Relaxed structures from a DFT study of Al in place of Ti at the head-to-tail 90° domain wall on (101) in tetragonal PbTiO3

They can include metastable forms and reference structures, such as a clean host or a free molecule. Learned potentials proposed many of the starting structures, and made any amorphous part.

The defect with the wall at one place (AlO156Pb52Ti51, charge -1), relaxed in r2SCAN+rVV10:
260
Lattice="5.7218 7.7498 0 -5.7218 7.7498 0 2.3966 -0.0001 37.0891" pbc="T T T"
O 1.127 1.938 0.373
O -1.721 5.813 0.429
O 1.127 5.813 0.373
O 4.001 5.813 0.429
O -1.721 9.687 0.429
O 1.127 9.688 0.373
O 4.001 9.688 0.429
O 1.127 13.562 0.373
O -0.269 3.875 1.798
O -0.269 7.75 1.798
O 5.453 7.75 1.798
O -0.269 11.625 1.798
Ti -0.465 1.938 2.057
Ti -0.465 5.813 2.058
Ti -0.465 9.688 2.058
Ti -0.465 13.563 2.058
Pb 2.291 3.876 2.191
Pb -3.431 7.75 2.191
Pb 2.29 7.75 2.191
Pb 2.291 11.625 2.191
O 1.079 1.938 3.233
O -1.782 5.813 3.249
O 1.079 5.813 3.234
O 3.94 5.813 3.249
O -1.782 9.688 3.249
O 1.079 9.688 3.233
O 3.94 9.688 3.249
O 1.079 13.563 3.233
O 2.396 3.875 4.652
O -3.326 7.75 4.652
O 2.396 7.75 4.652
O 2.396 11.625 4.652
Ti -3.572 5.813 4.927
Ti 2.149 5.813 4.927
Ti -3.572 9.688 4.927
Ti 2.149 9.688 4.927
Pb -0.83 3.876 5.046
Pb -0.83 7.75 5.046
Pb 4.892 7.75 5.046
Pb -0.829 11.625 5.046
O 0.839 1.938 6.1
O -2.015 5.813 6.097
O 0.839 5.813 6.101
O 3.707 5.813 6.097
O -2.014 9.688 6.097
O 0.839 9.687 6.1
O 3.707 9.688 6.097
O 0.838 13.563 6.099
O -0.708 3.876 7.521
O -0.708 7.75 7.521
O 5.015 7.751 7.52
O -0.707 11.625 7.521
Ti -0.959 5.813 7.795
Ti 4.764 5.813 7.795
Ti -0.958 9.688 7.795
Ti 4.763 9.688 7.795
Pb 1.786 3.876 7.924
Pb 1.786 7.75 7.924
Pb -3.935 7.751 7.924
Pb 1.787 11.625 7.924
O 0.606 1.939 8.96
O -2.268 5.813 8.968
O 0.605 5.813 8.962
O 3.456 5.813 8.97
O -2.268 9.689 8.968
O 0.606 9.687 8.96
O 3.454 9.686 8.968
O 0.608 13.563 8.957
O 1.907 3.877 10.387
O 1.907 7.749 10.387
O -3.815 7.752 10.386
O 1.907 11.624 10.386
Ti 1.661 1.94 10.664
Ti 1.659 5.813 10.667
Ti 1.661 9.687 10.664
Ti 1.663 13.563 10.663
Pb -1.315 3.877 10.802
Pb -1.315 7.75 10.802
Pb 4.406 7.75 10.797
Pb -1.315 11.626 10.797
O 0.347 1.938 11.832
O -2.502 5.813 11.831
O 0.346 5.813 11.836
O 3.217 5.813 11.836
O -2.501 9.688 11.83
O 0.347 9.688 11.832
O 3.22 9.688 11.83
O 0.346 13.563 11.826
O -1.201 3.876 13.256
O 4.524 7.75 13.254
O -1.201 7.751 13.257
O -1.197 11.627 13.254
Ti -1.44 5.813 13.546
Ti 4.277 5.813 13.541
Ti -1.446 9.692 13.54
Ti 4.275 9.685 13.54
Pb 1.3 3.883 13.68
Pb 1.3 7.744 13.68
Pb -4.416 7.759 13.655
Pb 1.306 11.618 13.655
O 0.12 1.944 14.694
O -2.763 5.813 14.704
O 0.116 5.813 14.707
O 2.972 5.813 14.723
O -2.761 9.692 14.703
O 0.119 9.683 14.694
O 2.961 9.684 14.704
O 0.128 13.563 14.678
O 1.41 3.881 16.135
O 1.409 7.747 16.134
O -4.294 7.757 16.11
O 1.428 11.62 16.111
Ti 1.175 1.936 16.404
Ti 1.193 5.814 16.439
Ti 1.175 9.692 16.404
Ti 1.199 13.564 16.371
Pb -1.798 7.769 16.547
Pb 3.924 11.609 16.547
Pb 3.916 3.906 16.581
Pb 3.917 7.721 16.581
O -0.123 13.564 17.533
O -0.152 1.92 17.562
O -2.98 5.814 17.551
O -0.144 5.814 17.584
O 2.724 5.815 17.64
O -2.994 9.699 17.569
O -0.152 9.708 17.562
O 2.728 9.678 17.569
O 4.006 3.924 19.016
O 4.007 7.705 19.016
O -1.694 7.761 18.987
O 4.027 11.616 18.986
Ti -1.919 5.814 19.26
Al 3.757 5.814 19.283
Ti -1.917 9.72 19.279
Ti 3.805 9.657 19.279
Pb 0.844 3.888 19.369
Pb 0.845 7.738 19.37
Pb 6.48 7.695 19.351
Pb 0.757 11.682 19.351
O -0.392 5.814 20.409
O 5.316 5.814 20.392
O -0.369 9.703 20.41
O 5.353 9.676 20.41
O 2.469 13.564 20.443
O 2.486 1.968 20.47
O 2.413 5.816 20.506
O 2.486 9.659 20.47
O 0.974 3.866 21.831
O 6.717 7.749 21.812
O 0.972 7.762 21.832
O 0.995 11.628 21.812
Ti 1.079 5.812 22.002
Ti 0.987 1.925 22.077
Pb 3.815 3.882 22.148
Pb 3.816 7.737 22.146
Ti 0.988 9.701 22.077
Ti 0.956 13.562 22.054
Pb -1.865 7.71 22.183
Pb 3.856 11.664 22.184
O 2.405 1.943 23.248
O -0.47 5.813 23.242
O 2.404 9.685 23.249
O 2.398 13.564 23.223
O 2.41 5.814 23.269
O 5.258 5.814 23.258
O -0.459 9.699 23.262
O 5.263 9.68 23.262
O -1.84 7.753 24.644
O 3.882 11.624 24.644
O 3.878 3.878 24.651
O 3.878 7.748 24.651
Ti -1.579 5.813 24.87
Ti 4.104 5.813 24.903
Ti -1.612 9.695 24.895
Ti 4.109 9.68 24.894
Pb 1.355 3.873 24.997
Pb 7.092 7.738 25.003
Pb 1.356 7.751 24.997
Pb 1.37 11.637 25.003
O 2.556 1.937 26.083
O -0.289 5.813 26.087
O 2.561 5.813 26.09
O 5.421 5.813 26.092
O -0.305 9.687 26.093
O 2.556 9.689 26.083
O 5.416 9.689 26.092
O 2.56 13.563 26.076
O 1.245 3.875 27.503
O 1.245 7.75 27.504
O 6.968 7.75 27.503
O 1.246 11.625 27.503
Ti 1.51 1.939 27.75
Ti 1.51 9.687 27.75
Ti 1.517 13.562 27.743
Ti 1.509 5.813 27.753
Pb 4.494 3.877 27.862
Pb 4.494 7.749 27.862
Pb -1.231 7.75 27.858
Pb 4.49 11.624 27.858
O 2.81 1.938 28.942
O -0.063 5.813 28.93
O 2.809 5.813 28.946
O 5.661 5.813 28.931
O -0.062 9.688 28.931
O 2.81 9.688 28.942
O 5.66 9.688 28.931
O 2.813 13.563 28.94
O 4.363 3.875 30.36
O -1.36 7.75 30.358
O 4.363 7.75 30.36
O 4.362 11.625 30.358
Ti -1.095 5.812 30.608
Ti 4.629 5.813 30.607
Ti -1.094 9.687 30.609
Ti 4.628 9.688 30.609
Pb 1.89 3.876 30.721
Pb 1.89 7.75 30.721
Pb 7.611 7.75 30.719
Pb 1.889 11.625 30.719
O 3.055 1.937 31.786
O 0.211 5.813 31.794
O 3.056 5.813 31.787
O 5.934 5.813 31.795
O 0.211 9.687 31.795
O 3.055 9.688 31.786
O 5.933 9.688 31.795
O 3.055 13.563 31.785
O 1.761 3.875 33.214
O 7.482 7.75 33.213
O 1.76 7.75 33.214
O 1.76 11.625 33.213
Ti 2.009 1.937 33.469
Ti 2.01 5.813 33.469
Ti 2.009 9.688 33.469
Ti 2.009 13.562 33.468
Pb 4.998 3.875 33.577
Pb -0.724 7.75 33.577
Pb 4.998 7.75 33.577
Pb 4.998 11.625 33.577
O 0.445 5.813 34.639
O 6.167 5.813 34.639
O 0.445 9.688 34.639
O 6.167 9.687 34.639
O 3.324 1.937 34.655
O 3.325 5.813 34.655
O 3.324 9.688 34.654
O 3.324 13.562 34.654
O 4.855 3.875 36.05
O -0.867 7.75 36.05
O 4.855 7.75 36.05
O 4.855 11.625 36.05
Ti -0.689 5.813 36.326
Ti 5.032 5.813 36.326
Ti -0.689 9.688 36.326
Ti 5.033 9.688 36.326
Pb 2.287 3.875 36.41
Pb 8.009 7.75 36.41
Pb 2.287 7.75 36.41
Pb 2.287 11.625 36.41

The defect with the wall at one place (AlO156Pb52Ti51, charge -1), relaxed in r2SCAN+rVV10:
260
Lattice="5.7218 7.7498 0 -5.7218 7.7498 0 2.1353 -0.0001 37.0891" pbc="T T T"
O 1.121 1.938 0.375
O -1.728 5.813 0.431
O 1.121 5.813 0.376
O 3.994 5.813 0.431
O -1.728 9.688 0.431
O 1.121 9.688 0.375
O 3.994 9.688 0.431
O 1.121 13.563 0.375
O -0.278 3.875 1.8
O -0.278 7.75 1.8
O 5.444 7.75 1.799
O -0.278 11.625 1.8
Ti -0.474 1.938 2.058
Ti -0.474 5.813 2.058
Ti -0.474 9.688 2.058
Ti -0.474 13.563 2.058
Pb 2.283 3.876 2.189
Pb -3.439 7.75 2.189
Pb 2.283 7.75 2.189
Pb 2.283 11.625 2.189
O 1.07 1.938 3.234
O -1.792 5.813 3.249
O 1.07 5.813 3.234
O 3.93 5.813 3.249
O -1.792 9.688 3.249
O 1.07 9.688 3.234
O 3.93 9.688 3.249
O 1.07 13.563 3.233
O 2.386 3.875 4.652
O -3.336 7.75 4.652
O 2.386 7.75 4.652
O 2.386 11.625 4.651
Ti -3.582 5.813 4.925
Ti 2.139 5.813 4.925
Ti -3.583 9.688 4.925
Ti 2.139 9.688 4.925
Pb -0.839 3.875 5.043
Pb -0.839 7.75 5.043
Pb 4.883 7.75 5.043
Pb -0.839 11.625 5.043
O 0.828 1.938 6.099
O -2.024 5.812 6.095
O 0.828 5.813 6.099
O 3.698 5.813 6.096
O -2.024 9.688 6.095
O 0.828 9.687 6.099
O 3.698 9.688 6.095
O 0.828 13.563 6.098
O -0.719 3.875 7.518
O -0.719 7.75 7.518
O 5.003 7.75 7.518
O -0.719 11.625 7.518
Ti -0.97 1.938 7.791
Ti -0.97 5.813 7.791
Ti -0.97 9.688 7.791
Ti -0.969 13.563 7.791
Pb 1.775 3.876 7.919
Pb 1.775 7.75 7.92
Pb -3.946 7.75 7.919
Pb 1.776 11.625 7.919
O 0.595 1.939 8.956
O -2.28 5.812 8.964
O 0.594 5.813 8.958
O 3.444 5.813 8.966
O -2.28 9.689 8.964
O 0.595 9.687 8.956
O 3.442 9.686 8.964
O 0.596 13.563 8.954
O 1.894 3.876 10.383
O 1.894 7.749 10.383
O -3.828 7.751 10.382
O 1.894 11.624 10.382
Ti 1.647 1.939 10.658
Ti 1.645 5.813 10.661
Ti 1.647 9.686 10.658
Ti 1.649 13.563 10.658
Pb -1.329 3.877 10.795
Pb -1.329 7.749 10.795
Pb 4.393 7.75 10.791
Pb -1.329 11.626 10.791
O 0.334 1.937 11.828
O -2.515 5.813 11.825
O 0.332 5.812 11.831
O 3.204 5.813 11.831
O -2.515 9.688 11.824
O 0.334 9.688 11.828
O 3.207 9.688 11.824
O 0.332 13.563 11.823
O 4.508 7.749 13.249
O -1.214 11.627 13.249
O -1.217 3.875 13.25
O -1.217 7.75 13.251
Ti -1.457 5.813 13.539
Ti 4.26 5.813 13.534
Ti -1.463 9.691 13.532
Ti 4.259 9.685 13.532
Pb 1.284 3.883 13.673
Pb 1.284 7.744 13.673
Pb -4.432 7.759 13.65
Pb 1.29 11.618 13.65
O 0.102 1.943 14.69
O -2.78 5.813 14.696
O 0.099 5.813 14.702
O 2.953 5.813 14.714
O -2.778 9.69 14.695
O 0.102 9.684 14.69
O 2.943 9.686 14.695
O 0.108 13.563 14.677
O 1.394 3.879 16.127
O 1.394 7.747 16.128
O -4.309 7.755 16.106
O 1.413 11.622 16.107
Ti 1.159 1.936 16.397
Ti 1.179 5.814 16.429
Ti 1.159 9.691 16.398
Ti 1.18 13.564 16.367
Pb -1.807 3.86 16.538
Pb -1.807 7.768 16.537
Pb 3.906 7.721 16.572
Pb -1.816 11.657 16.571
O -2.992 5.814 17.541
O -0.136 13.564 17.537
O -0.165 1.917 17.558
O -0.152 5.813 17.581
O 2.713 5.813 17.624
O -3.005 9.697 17.557
O -0.165 9.709 17.559
O 2.717 9.68 17.558
O -1.709 3.87 18.981
O 3.998 7.705 19.007
O -1.708 7.758 18.98
O -1.723 11.672 19.006
Ti -1.95 5.814 19.244
Al 3.737 5.813 19.271
Ti -1.935 9.715 19.261
Ti 3.786 9.662 19.261
Pb 0.839 3.917 19.382
Pb 0.839 7.71 19.382
Pb 6.459 7.711 19.351
Pb 0.738 11.666 19.351
O 2.472 1.964 20.441
O -0.403 5.814 20.419
O 5.292 5.814 20.403
O -0.384 9.698 20.416
O 2.471 9.664 20.441
O 5.337 9.68 20.417
O 2.447 13.564 20.415
O 2.41 5.813 20.493
O 0.932 3.866 21.837
O 6.663 7.747 21.816
O 0.933 7.761 21.837
O 0.942 11.63 21.816
Ti 0.755 1.927 22.101
Pb 3.468 3.933 22.095
Ti 0.787 5.813 22.071
Pb 3.469 7.691 22.095
Ti 0.755 9.7 22.1
Ti 0.726 13.563 22.066
Pb -2.232 7.742 22.171
Pb 3.49 11.634 22.171
O 2.263 1.926 23.242
O 2.263 9.702 23.242
O 2.261 13.564 23.218
O -0.592 5.814 23.281
O 2.263 5.814 23.267
O 5.11 5.814 23.283
O -0.595 9.69 23.3
O 5.126 9.687 23.3
O 3.665 3.878 24.669
O -2.052 7.749 24.652
O 3.664 7.749 24.669
O 3.67 11.628 24.652
Ti -1.85 5.813 24.886
Ti 3.854 5.813 24.902
Ti -1.863 9.703 24.887
Ti 3.858 9.673 24.887
Pb 1.097 3.872 25.014
Pb 6.829 7.745 25.016
Pb 1.097 7.753 25.014
Pb 1.108 11.63 25.016
O 2.314 1.933 26.085
O -0.538 5.813 26.096
O 2.32 5.814 26.095
O 5.181 5.814 26.099
O -0.55 9.688 26.101
O 2.314 9.694 26.085
O 5.171 9.688 26.1
O 2.323 13.564 26.084
O 0.998 3.875 27.503
O 6.719 7.75 27.503
O 0.998 7.751 27.503
O 0.998 11.626 27.504
Ti 1.256 1.938 27.753
Ti 1.255 5.813 27.757
Ti 1.256 9.688 27.753
Ti 1.257 13.563 27.752
Pb 4.239 3.876 27.853
Pb -1.485 7.754 27.851
Pb 4.239 7.75 27.852
Pb 4.237 11.621 27.851
O 2.558 1.938 28.944
O -0.313 5.813 28.934
O 2.556 5.813 28.95
O 5.411 5.813 28.936
O -0.311 9.688 28.936
O 2.558 9.689 28.943
O 5.41 9.688 28.936
O 2.557 13.563 28.945
O 4.107 3.875 30.364
O -1.616 7.75 30.362
O 4.106 7.751 30.364
O 4.106 11.625 30.361
Ti -1.351 5.813 30.609
Ti 4.372 5.813 30.61
Ti -1.35 9.688 30.61
Ti 4.371 9.688 30.61
Pb 1.635 3.876 30.724
Pb 7.357 7.75 30.723
Pb 1.635 7.75 30.723
Pb 1.635 11.625 30.722
O 2.798 1.938 31.79
O -0.048 5.813 31.798
O 2.797 5.813 31.791
O 5.675 5.813 31.799
O -0.047 9.687 31.799
O 2.797 9.688 31.79
O 5.675 9.688 31.799
O 2.797 13.563 31.789
O 1.499 3.875 33.218
O 1.499 7.75 33.218
O 7.221 7.75 33.218
O 1.499 11.625 33.217
Ti 1.748 1.938 33.471
Ti 1.748 5.813 33.471
Ti 1.747 9.688 33.471
Ti 1.747 13.562 33.471
Pb 4.737 3.875 33.577
Pb -0.985 7.75 33.577
Pb 4.737 7.75 33.577
Pb 4.737 11.625 33.577
O 0.182 5.813 34.642
O 5.904 5.813 34.642
O 0.182 9.688 34.642
O 5.904 9.688 34.642
O 3.061 1.938 34.659
O 3.061 5.813 34.659
O 3.061 9.688 34.659
O 3.061 13.562 34.658
O 4.588 3.875 36.053
O -1.134 7.75 36.053
O 4.588 7.75 36.053
O 4.588 11.625 36.053
Ti -0.956 5.813 36.326
Ti 4.765 5.813 36.326
Ti -0.956 9.688 36.326
Ti 4.765 9.688 36.326
Pb 2.022 3.875 36.41
Pb 7.743 7.75 36.411
Pb 2.021 7.75 36.41
Pb 2.021 11.626 36.41

The defect with the wall at one place (AlO156Pb52Ti51, charge -1), relaxed in r2SCAN+rVV10:
260
Lattice="5.7218 7.7498 0 -5.7218 7.7498 0 2.6089 -0.0001 37.0891" pbc="T T T"
O 1.333 1.938 0.381
O -1.516 5.813 0.437
O 1.333 5.813 0.381
O 4.206 5.813 0.437
O -1.516 9.688 0.437
O 1.333 9.688 0.381
O 4.206 9.688 0.437
O 1.333 13.563 0.381
O -0.064 3.876 1.806
O -0.064 7.75 1.806
O 5.657 7.751 1.806
O -0.064 11.625 1.806
Ti -0.26 1.938 2.062
Ti -0.26 5.813 2.062
Ti -0.26 9.688 2.062
Ti -0.26 13.563 2.062
Pb 2.496 3.876 2.194
Pb -3.226 7.751 2.194
Pb 2.496 7.75 2.194
Pb 2.496 11.625 2.194
O 1.284 1.938 3.24
O 1.284 5.813 3.24
O 1.284 9.688 3.24
O 1.284 13.563 3.239
O -1.578 5.813 3.255
O 4.144 5.813 3.255
O -1.578 9.688 3.255
O 4.144 9.688 3.255
O 2.6 3.876 4.657
O -3.122 7.751 4.657
O 2.6 7.75 4.657
O 2.6 11.625 4.657
Ti -3.369 5.813 4.929
Ti 2.353 5.813 4.93
Ti -3.369 9.688 4.929
Ti 2.353 9.688 4.929
Pb -0.626 3.876 5.047
Pb -0.626 7.75 5.047
Pb 5.096 7.751 5.047
Pb -0.626 11.626 5.047
O 1.043 1.939 6.104
O -1.81 5.813 6.1
O 1.043 5.813 6.105
O 3.912 5.813 6.1
O -1.81 9.688 6.1
O 1.043 9.687 6.104
O 3.912 9.688 6.1
O 1.042 13.563 6.104
O -0.506 3.876 7.523
O -0.506 7.75 7.523
O 5.217 7.751 7.523
O -0.505 11.625 7.523
Ti -0.758 1.938 7.794
Ti -0.758 5.813 7.795
Ti -0.758 9.688 7.794
Ti -0.757 13.563 7.794
Pb 1.987 3.877 7.923
Pb 1.987 7.75 7.923
Pb -3.734 7.751 7.922
Pb 1.987 11.625 7.922
O 0.807 1.939 8.96
O -2.068 5.813 8.969
O 0.806 5.813 8.962
O 3.657 5.813 8.97
O -2.067 9.689 8.969
O 0.807 9.687 8.96
O 3.654 9.687 8.969
O 0.809 13.563 8.957
O 2.104 3.877 10.387
O 2.104 7.749 10.387
O -3.618 7.751 10.386
O 2.104 11.625 10.386
Ti 1.854 1.94 10.661
Ti 1.853 5.813 10.665
Ti 1.854 9.686 10.661
Ti 1.856 13.563 10.66
Pb -1.122 3.877 10.797
Pb -1.122 7.749 10.797
Pb 4.6 7.75 10.793
Pb -1.122 11.626 10.793
O 0.541 1.939 11.831
O -2.307 5.813 11.827
O 0.54 5.813 11.836
O 3.413 5.813 11.831
O -2.307 9.687 11.825
O 0.541 9.687 11.831
O 3.415 9.688 11.825
O 0.539 13.563 11.825
O -1.015 3.876 13.253
O -1.015 7.75 13.253
O 4.71 7.75 13.251
O -1.012 11.626 13.251
Ti -1.258 5.813 13.542
Ti 4.46 5.813 13.536
Ti -1.262 9.69 13.534
Ti 4.459 9.686 13.534
Pb -4.235 7.758 13.649
Pb 1.487 11.618 13.649
Pb 1.482 3.882 13.673
Pb 1.482 7.744 13.673
O 0.301 1.944 14.691
O -2.585 5.813 14.697
O 0.297 5.813 14.706
O 3.15 5.813 14.713
O -2.582 9.691 14.695
O 0.301 9.682 14.691
O 3.14 9.685 14.695
O 0.309 13.563 14.675
O 1.59 3.88 16.131
O 1.59 7.746 16.131
O -4.121 7.754 16.106
O 1.601 11.622 16.106
Ti 1.36 1.934 16.401
Ti 1.377 5.813 16.43
Ti 1.36 9.692 16.401
Ti 1.38 13.563 16.369
Pb -1.614 3.861 16.537
Pb -1.614 7.765 16.537
Pb 4.104 7.733 16.554
Pb -1.617 11.643 16.554
O -2.803 5.813 17.544
O 0.051 13.563 17.535
O 0.028 1.924 17.563
O 0.043 5.813 17.587
O 2.915 5.813 17.617
O -2.812 9.693 17.551
O 0.027 9.702 17.563
O 2.91 9.682 17.551
O -1.497 3.87 18.966
O 4.201 3.911 18.98
O 4.201 7.716 18.98
O -1.497 7.756 18.966
Ti -1.666 5.813 19.25
Al 4.008 5.813 19.225
Pb 1.119 3.882 19.347
Pb 1.119 7.744 19.347
Pb 6.727 7.674 19.33
Ti -1.669 9.719 19.261
Ti 4.053 9.657 19.261
Pb 1.005 11.701 19.33
O 2.688 1.964 20.449
O -0.185 5.813 20.397
O 2.635 5.813 20.44
O 5.514 5.813 20.352
O -0.174 9.702 20.39
O 2.688 9.662 20.449
O 5.548 9.674 20.39
O 2.676 13.563 20.434
O 1.219 3.867 21.818
O 6.96 7.747 21.811
O 1.22 7.759 21.818
O 1.238 11.629 21.811
Ti 1.511 5.813 21.987
Ti 1.447 1.928 22.059
Pb 4.416 3.908 22.139
Pb 4.416 7.718 22.139
Ti 1.447 9.698 22.059
Ti 1.445 13.563 22.055
Pb -1.281 3.89 22.177
Pb -1.281 7.736 22.177
O -0.111 5.813 23.238
O 5.619 5.813 23.237
O -0.105 9.695 23.239
O 5.617 9.681 23.239
O 2.747 1.939 23.266
O 2.77 5.813 23.253
O 2.747 9.687 23.266
O 2.75 13.563 23.257
O 4.296 3.88 24.659
O 4.296 7.746 24.659
O -1.423 7.754 24.662
O 4.299 11.622 24.662
Ti -1.143 5.813 24.891
Ti 4.557 5.813 24.91
Ti -1.161 9.695 24.902
Ti 4.561 9.68 24.902
Pb 1.821 3.879 24.997
Pb -3.893 7.748 25.013
Pb 1.821 7.747 24.997
Pb 1.829 11.627 25.013
O 2.99 1.941 26.091
O 0.145 5.813 26.098
O 2.991 5.813 26.091
O 5.859 5.813 26.101
O 0.136 9.691 26.097
O 2.99 9.685 26.091
O 5.858 9.685 26.097
O 2.992 13.563 26.091
O 1.679 3.876 27.515
O 1.679 7.75 27.515
O 7.404 7.751 27.519
O 1.682 11.624 27.519
Ti 1.95 1.941 27.758
Ti 1.947 5.813 27.758
Ti 1.95 9.685 27.758
Ti 1.955 13.563 27.755
Pb -0.789 3.875 27.866
Pb -0.789 7.751 27.866
Pb 4.934 7.75 27.871
Pb -0.787 11.626 27.871
O 0.371 5.813 28.94
O 6.095 5.813 28.941
O 0.372 9.687 28.94
O 6.094 9.689 28.94
O 3.246 1.94 28.954
O 3.244 5.813 28.953
O 3.246 9.686 28.954
O 3.248 13.563 28.954
O 4.794 3.876 30.37
O -0.929 7.75 30.368
O 4.794 7.75 30.37
O 4.792 11.625 30.368
Ti -0.665 5.813 30.616
Ti 5.06 5.813 30.616
Ti -0.664 9.687 30.616
Ti 5.058 9.689 30.616
Pb 2.321 3.876 30.727
Pb 2.321 7.75 30.727
Pb -3.401 7.751 30.726
Pb 2.321 11.625 30.726
O 3.484 1.938 31.796
O 0.639 5.813 31.803
O 3.484 5.813 31.796
O 6.363 5.813 31.805
O 0.64 9.687 31.804
O 3.484 9.688 31.796
O 6.362 9.689 31.804
O 3.484 13.563 31.796
O 2.184 3.876 33.223
O 2.184 7.75 33.223
O 7.906 7.751 33.223
O 2.184 11.625 33.223
Ti 2.433 1.938 33.475
Ti 2.433 5.813 33.475
Ti 2.433 9.688 33.475
Ti 2.433 13.563 33.475
Pb -0.3 3.876 33.582
Pb -0.3 7.75 33.582
Pb 5.422 7.751 33.582
Pb -0.3 11.625 33.582
O 0.867 5.813 34.647
O 6.589 5.813 34.647
O 0.867 9.688 34.647
O 6.589 9.688 34.647
O 3.746 1.938 34.664
O 3.746 5.813 34.664
O 3.746 9.688 34.664
O 3.746 13.563 34.664
O 5.273 3.875 36.059
O -0.448 7.75 36.059
O 5.273 7.75 36.059
O 5.273 11.625 36.059
Ti -0.27 5.813 36.331
Ti 5.451 5.813 36.332
Ti -0.271 9.688 36.331
Ti 5.451 9.688 36.331
Pb 2.707 3.875 36.415
Pb -3.015 7.75 36.415
Pb 2.707 7.751 36.415
Pb 2.707 11.626 36.415
